Relaxed structures: In0.125Ga0.875As0.1875Sb0.8125/Al0.875Ga0.125As0.3125Sb0.6875 on GaSb(001)

Each layer is strained to the substrate's lattice, and an alloy is one quasirandom cell.

A superlattice of the two layers (Al22As14Ga22In4Sb34), relaxed in r2SCAN:
96
Lattice="8.6394 0 0 0 8.6394 0 0 0 35.8366" pbc="T T T"
Ga 4.337 0.03 0.728
In 8.621 0.113 0.701
Ga 0.01 4.198 0.672
Ga 4.314 4.284 0.702
Sb 2.134 4.208 2.215
Sb 2.225 0.105 2.297
Sb 6.511 4.296 2.251
Sb 6.42 0.009 2.371
Ga 6.559 6.449 3.849
Ga 2.085 2.177 3.886
Ga 6.55 2.182 3.866
In 2.074 6.458 3.852
Sb 4.322 2.177 5.33
As 8.631 2.163 5.283
Sb 4.405 6.467 5.405
As 8.542 6.475 5.351
Ga 8.616 0.01 6.683
Ga 8.617 4.31 6.68
Ga 4.334 0.036 6.87
Ga 4.331 4.288 6.869
Sb 2.11 0.015 8.309
Sb 6.526 0.03 8.333
Sb 2.122 4.31 8.281
Sb 6.512 4.294 8.305
Ga 2.162 6.463 9.81
Ga 6.482 6.465 9.801
Ga 2.07 2.184 9.874
Ga 6.579 2.182 9.876
As 8.629 2.254 11.259
Sb 8.636 6.385 11.292
Sb 4.346 2.16 11.354
Sb 4.33 6.474 11.38
In 8.627 0.105 12.767
Ga 8.616 4.205 12.783
Ga 4.357 0.016 12.927
Ga 4.362 4.296 12.932
Sb 2.11 4.212 14.329
Sb 2.199 0.095 14.419
Sb 6.473 0.001 14.516
Sb 6.551 4.295 14.472
Ga 2.064 2.179 15.996
In 2.051 6.449 15.98
Ga 6.601 6.474 16.043
Ga 6.589 2.145 16.051
Sb 4.297 2.161 17.435
As 0.034 2.143 17.477
Sb 4.386 6.476 17.526
As 8.579 6.49 17.566
Al 0.003 4.301 18.827
Al 0.085 0.013 18.901
Al 4.213 0.036 19.013
Al 4.319 4.281 18.982
As 2.136 0.021 20.4
Sb 6.487 0.039 20.398
Sb 6.511 4.274 20.434
Sb 2.129 4.305 20.455
Al 2.24 6.607 21.841
Al 2.148 2.04 21.918
Al 6.386 6.488 21.881
Al 6.491 2.142 22.003
As 0.006 2.107 23.307
As 4.313 2.125 23.276
As 4.317 6.519 23.266
Sb 8.634 6.513 23.3
Al 0.008 4.208 24.65
Ga 4.307 4.318 24.597
Al 4.405 0.007 24.663
Al 8.536 0.094 24.767
As 6.451 0.024 26.136
Sb 2.172 0.013 26.151
Sb 2.174 4.312 26.167
Sb 6.462 4.307 26.167
Al 6.463 2.029 27.62
Al 6.479 6.621 27.591
Al 2.173 2.15 27.702
Ga 2.157 6.495 27.665
Sb 4.332 2.102 29.199
Sb 8.628 2.121 29.219
Sb -0.001 6.527 29.196
Sb 4.32 6.539 29.175
Al 4.341 4.316 30.626
Al 8.622 4.332 30.714
Al 4.212 0.008 30.818
Al 0.118 8.635 30.847
Sb 2.211 4.318 32.195
Sb 6.431 4.323 32.23
As 2.189 0.019 32.292
Sb 6.463 0.002 32.267
Al 2.2 2.099 33.722
Al 2.294 6.561 33.671
Al 6.447 2.174 33.789
Al 6.332 6.471 33.775
As 0.007 2.241 34.99
As 4.322 2.142 35.141
Sb 0.02 6.398 35.055
As 4.289 6.497 35.2
